Relaxed surfaces of Hg3O2Cl2 (P21/c)

Miller indices refer to the conventional cell with roughly a = 6.5 Å, b = 7.1 Å, c = 7.0 Å, beta = 113.8°. A slab's termination, or an adsorbate's site, needn't be the most stable one. Unless it was free, the lattice is the bulk crystal's, which may come from another functional.

A (10-2) slab (12 Cl, 18 Hg and 12 O atoms), relaxed in r2SCAN:
42
Lattice="6.9383 0 0 0 11.7248 0 0 0 23.0962" pbc="T T F"
Cl 0.322 1.645 7.095
Cl 3.147 7.508 7.095
O 3.889 2.487 7.329
O 6.518 8.349 7.329
Hg 2.396 3.751 7.903
Hg 1.073 9.613 7.903
Hg 3.249 0.678 7.974
Hg 0.22 6.54 7.974
Hg 5.858 3.069 8.494
Hg 4.55 8.931 8.494
O 0.805 4.742 8.706
O 2.664 10.604 8.706
Cl 4.628 5.19 9.265
Cl 5.78 11.052 9.265
Cl 2.603 2.163 10.532
Cl 0.866 8.026 10.532
O 6.211 2.897 10.89
O 4.196 8.76 10.89
Hg 0.931 4.43 11.16
Hg 2.538 10.293 11.16
Hg 0 1.089 11.548
Hg 3.469 6.951 11.548
Hg 4.4 3.61 11.936
Hg 6.008 9.472 11.936
O 2.742 5.143 12.206
O 0.727 11.005 12.206
Cl 4.335 0.014 12.565
Cl 6.072 5.877 12.565
Cl 1.159 2.85 13.831
Cl 2.31 8.713 13.831
O 4.274 3.298 14.39
O 6.133 9.161 14.39
Hg 2.389 4.971 14.602
Hg 1.081 10.833 14.602
Hg 3.689 1.5 15.123
Hg 6.718 7.362 15.123
Hg 5.866 4.289 15.193
Hg 4.542 10.151 15.193
O 0.42 5.553 15.767
O 3.049 11.416 15.767
Cl 6.616 0.532 16.001
Cl 3.791 6.395 16.001

A (10-2) slab with H added as an adsorbate (12 Cl, 1 H, 18 Hg and 12 O atoms), relaxed in r2SCAN with the first 28 atoms held:
43
Lattice="6.9383 0 0 0 11.7248 0 0 0 23.0962" pbc="T T F"
Cl 0.322 1.645 5.845
Cl 3.147 7.508 5.845
O 3.889 2.487 6.079
O 6.518 8.349 6.079
Hg 3.249 0.678 6.724
Hg 2.396 3.751 6.653
Hg 0.22 6.54 6.724
Hg 1.073 9.613 6.653
Hg 5.858 3.069 7.244
Hg 4.55 8.931 7.244
O 0.805 4.742 7.456
O 2.664 10.604 7.456
Cl 4.628 5.19 8.015
Cl 5.78 11.052 8.015
Cl 2.603 2.163 9.282
Cl 0.866 8.026 9.282
O 6.211 2.897 9.64
O 4.196 8.76 9.64
Hg 0.931 4.43 9.91
Hg 2.538 10.293 9.91
Hg 0 1.089 10.298
Hg 3.469 6.951 10.298
Hg 4.4 3.61 10.686
Hg 6.008 9.472 10.686
O 2.742 5.143 10.956
O 0.727 11.005 10.956
Cl 4.335 0.014 11.315
Cl 6.072 5.877 11.315
Cl 0.956 2.925 12.734
O 4.239 3.255 13.022
Cl 2.334 8.107 12.957
Hg 2.591 5.156 13.117
O 6.081 9.278 13.128
Hg 0.821 11.005 13.307
Hg 3.468 1.506 13.766
Hg 4.315 10.152 13.833
Hg 5.785 4.145 14.025
Hg 6.593 7.492 13.958
O 2.737 11.399 14.35
Cl 6.156 0.596 14.847
O 6.744 5.715 15.058
H 0.743 5.531 15.292
Cl 2.841 5.308 15.484

A (10-2) slab with H added as an adsorbate (12 Cl, 1 H, 18 Hg and 12 O atoms), relaxed in r2SCAN with the first 28 atoms held:
43
Lattice="6.9383 0 0 0 11.7248 0 0 0 23.0962" pbc="T T F"
Cl 0.322 1.645 5.845
Cl 3.147 7.508 5.845
O 3.889 2.487 6.079
O 6.518 8.349 6.079
Hg 3.249 0.678 6.724
Hg 2.396 3.751 6.653
Hg 0.22 6.54 6.724
Hg 1.073 9.613 6.653
Hg 5.858 3.069 7.244
Hg 4.55 8.931 7.244
O 0.805 4.742 7.456
O 2.664 10.604 7.456
Cl 4.628 5.19 8.015
Cl 5.78 11.052 8.015
Cl 2.603 2.163 9.282
Cl 0.866 8.026 9.282
O 6.211 2.897 9.64
O 4.196 8.76 9.64
Hg 0.931 4.43 9.91
Hg 2.538 10.293 9.91
Hg 0 1.089 10.298
Hg 3.469 6.951 10.298
Hg 4.4 3.61 10.686
Hg 6.008 9.472 10.686
O 2.742 5.143 10.956
O 0.727 11.005 10.956
Cl 4.335 0.014 11.315
Cl 6.072 5.877 11.315
Cl 2.774 8.673 12.681
O 6.421 9.223 12.981
Cl 0.932 2.12 13.07
O 4.3 3.42 13.208
Hg 0.884 10.922 13.275
Hg 2.597 4.73 13.46
Hg 0.258 7.424 13.581
Hg 3.797 1.383 13.695
Hg 6.088 4.34 13.832
O 0.822 5.543 14.246
Hg 4.549 9.463 14.406
O 2.701 11.372 14.493
Cl 5.764 11.533 15.209
Cl 4.627 7.099 15.272
H 2.419 11.603 15.39

A (10-2) slab with H added as an adsorbate (12 Cl, 1 H, 18 Hg and 12 O atoms), relaxed in r2SCAN with the first 28 atoms held:
43
Lattice="6.9383 0 0 0 11.7248 0 0 0 23.0962" pbc="T T F"
Cl 0.322 1.645 5.845
Cl 3.147 7.508 5.845
O 3.889 2.487 6.079
O 6.518 8.349 6.079
Hg 3.249 0.678 6.724
Hg 2.396 3.751 6.653
Hg 0.22 6.54 6.724
Hg 1.073 9.613 6.653
Hg 5.858 3.069 7.244
Hg 4.55 8.931 7.244
O 0.805 4.742 7.456
O 2.664 10.604 7.456
Cl 4.628 5.19 8.015
Cl 5.78 11.052 8.015
Cl 2.603 2.163 9.282
Cl 0.866 8.026 9.282
O 6.211 2.897 9.64
O 4.196 8.76 9.64
Hg 0.931 4.43 9.91
Hg 2.538 10.293 9.91
Hg 0 1.089 10.298
Hg 3.469 6.951 10.298
Hg 4.4 3.61 10.686
Hg 6.008 9.472 10.686
O 2.742 5.143 10.956
O 0.727 11.005 10.956
Cl 4.335 0.014 11.315
Cl 6.072 5.877 11.315
Cl 0.912 2.611 12.694
O 6.273 9.313 13.129
Hg 2.26 4.986 13.221
O 4.086 3.528 13.275
Cl 2.88 7.818 13.253
Hg 0.945 11.107 13.297
Hg 6.861 7.488 13.818
Hg 4.505 10.214 13.85
Hg 3.55 1.611 13.854
Hg 5.828 4.398 13.942
O 2.88 11.441 14.312
O 0.503 5.601 14.419
Cl 6.215 0.47 14.96
H 3.75 7.2 15.017
Cl 4.465 6.765 16.037

A (10-2) slab (12 Cl, 18 Hg and 12 O atoms), relaxed in r2SCAN with the first 28 atoms held:
42
Lattice="6.9383 0 0 0 11.7248 0 0 0 23.0962" pbc="T T F"
Cl 0.322 1.645 5.845
Cl 3.147 7.508 5.845
O 3.889 2.487 6.079
O 6.518 8.349 6.079
Hg 3.249 0.678 6.724
Hg 2.396 3.751 6.653
Hg 0.22 6.54 6.724
Hg 1.073 9.613 6.653
Hg 5.858 3.069 7.244
Hg 4.55 8.931 7.244
O 0.805 4.742 7.456
O 2.664 10.604 7.456
Cl 4.628 5.19 8.015
Cl 5.78 11.052 8.015
Cl 2.603 2.163 9.282
Cl 0.866 8.026 9.282
O 6.211 2.897 9.64
O 4.196 8.76 9.64
Hg 0.931 4.43 9.91
Hg 2.538 10.293 9.91
Hg 0 1.089 10.298
Hg 3.469 6.951 10.298
Hg 4.4 3.61 10.686
Hg 6.008 9.472 10.686
O 2.742 5.143 10.956
O 0.727 11.005 10.956
Cl 4.335 0.014 11.315
Cl 6.072 5.877 11.315
Cl 1.006 2.719 12.739
O 6.397 9.295 13.035
O 4.068 3.487 13.155
Hg 2.223 5.002 13.263
Cl 3.097 7.408 13.423
Hg 1.046 10.5 13.524
Hg 3.543 1.492 13.631
Hg 6.819 7.458 13.815
Hg 5.73 4.385 13.91
O 2.742 11.363 14.265
O 0.343 5.569 14.479
Cl 5.855 0.628 14.817
Hg 4.264 10.114 14.981
Cl 5.448 8.572 16.257

A (10-2) slab (12 Cl, 18 Hg and 12 O atoms), relaxed in HSE06+D4 with the first 28 atoms held:
42
Lattice="6.9383 0 0 0 11.7248 0 0 0 23.0962" pbc="T T F"
Cl 0.322 1.645 5.845
Cl 3.147 7.508 5.845
O 3.889 2.487 6.079
O 6.518 8.349 6.079
Hg 3.249 0.678 6.724
Hg 2.396 3.751 6.653
Hg 0.22 6.54 6.724
Hg 1.073 9.613 6.653
Hg 5.858 3.069 7.244
Hg 4.55 8.931 7.244
O 0.805 4.742 7.456
O 2.664 10.604 7.456
Cl 4.628 5.19 8.015
Cl 5.78 11.052 8.015
Cl 2.603 2.163 9.282
Cl 0.866 8.026 9.282
O 6.211 2.897 9.64
O 4.196 8.76 9.64
Hg 0.931 4.43 9.91
Hg 2.538 10.293 9.91
Hg 0 1.089 10.298
Hg 3.469 6.951 10.298
Hg 4.4 3.61 10.686
Hg 6.008 9.472 10.686
O 2.742 5.143 10.956
O 0.727 11.005 10.956
Cl 4.335 0.014 11.315
Cl 6.072 5.877 11.315
Cl 1.165 2.844 12.565
Cl 2.304 8.707 12.565
O 4.288 3.276 13.107
O 6.119 9.139 13.107
Hg 2.388 4.954 13.32
Hg 1.081 10.816 13.32
Hg 3.691 1.486 13.818
Hg 6.717 7.348 13.818
Hg 5.872 4.271 13.895
Hg 4.535 10.133 13.895
O 0.416 5.542 14.437
O 3.053 11.405 14.437
Cl 6.606 0.513 14.681
Cl 3.802 6.376 14.681

A (10-2) slab with H added as an adsorbate (12 Cl, 1 H, 18 Hg and 12 O atoms), relaxed in HSE06+D4 with the first 28 atoms held:
43
Lattice="6.9383 0 0 0 11.7248 0 0 0 23.0962" pbc="T T F"
Cl 0.322 1.645 5.845
Cl 3.147 7.508 5.845
O 3.889 2.487 6.079
O 6.518 8.349 6.079
Hg 3.249 0.678 6.724
Hg 2.396 3.751 6.653
Hg 0.22 6.54 6.724
Hg 1.073 9.613 6.653
Hg 5.858 3.069 7.244
Hg 4.55 8.931 7.244
O 0.805 4.742 7.456
O 2.664 10.604 7.456
Cl 4.628 5.19 8.015
Cl 5.78 11.052 8.015
Cl 2.603 2.163 9.282
Cl 0.866 8.026 9.282
O 6.211 2.897 9.64
O 4.196 8.76 9.64
Hg 0.931 4.43 9.91
Hg 2.538 10.293 9.91
Hg 0 1.089 10.298
Hg 3.469 6.951 10.298
Hg 4.4 3.61 10.686
Hg 6.008 9.472 10.686
O 2.742 5.143 10.956
O 0.727 11.005 10.956
Cl 4.335 0.014 11.315
Cl 6.072 5.877 11.315
Cl 2.819 8.677 12.683
O 6.455 9.193 12.94
Cl 0.948 2.169 12.986
O 4.319 3.423 13.201
Hg 0.898 10.88 13.242
Hg 2.65 4.729 13.453
Hg 0.29 7.4 13.521
Hg 3.754 1.379 13.587
Hg 6.139 4.296 13.785
O 0.86 5.527 14.146
Hg 4.587 9.443 14.369
O 2.619 11.43 14.462
Cl 5.718 11.559 15.072
Cl 4.707 7.154 15.315
H 2.314 11.696 15.336

A (10-2) slab with H added as an adsorbate (12 Cl, 1 H, 18 Hg and 12 O atoms), relaxed in HSE06+D4 with the first 28 atoms held:
43
Lattice="6.9383 0 0 0 11.7248 0 0 0 23.0962" pbc="T T F"
Cl 0.322 1.645 5.845
Cl 3.147 7.508 5.845
O 3.889 2.487 6.079
O 6.518 8.349 6.079
Hg 3.249 0.678 6.724
Hg 2.396 3.751 6.653
Hg 0.22 6.54 6.724
Hg 1.073 9.613 6.653
Hg 5.858 3.069 7.244
Hg 4.55 8.931 7.244
O 0.805 4.742 7.456
O 2.664 10.604 7.456
Cl 4.628 5.19 8.015
Cl 5.78 11.052 8.015
Cl 2.603 2.163 9.282
Cl 0.866 8.026 9.282
O 6.211 2.897 9.64
O 4.196 8.76 9.64
Hg 0.931 4.43 9.91
Hg 2.538 10.293 9.91
Hg 0 1.089 10.298
Hg 3.469 6.951 10.298
Hg 4.4 3.61 10.686
Hg 6.008 9.472 10.686
O 2.742 5.143 10.956
O 0.727 11.005 10.956
Cl 4.335 0.014 11.315
Cl 6.072 5.877 11.315
Cl 0.957 2.926 12.684
Cl 2.326 8.025 12.946
O 4.232 3.227 12.983
Hg 2.586 5.135 13.096
O 6.043 9.256 13.118
Hg 0.762 11.001 13.291
Hg 3.442 1.48 13.697
Hg 4.268 10.118 13.789
Hg 6.599 7.462 13.88
Hg 5.795 4.083 13.959
O 2.702 11.381 14.241
Cl 6.104 0.632 14.777
O 6.742 5.668 14.939
H 0.717 5.489 15.237
Cl 2.815 5.233 15.448
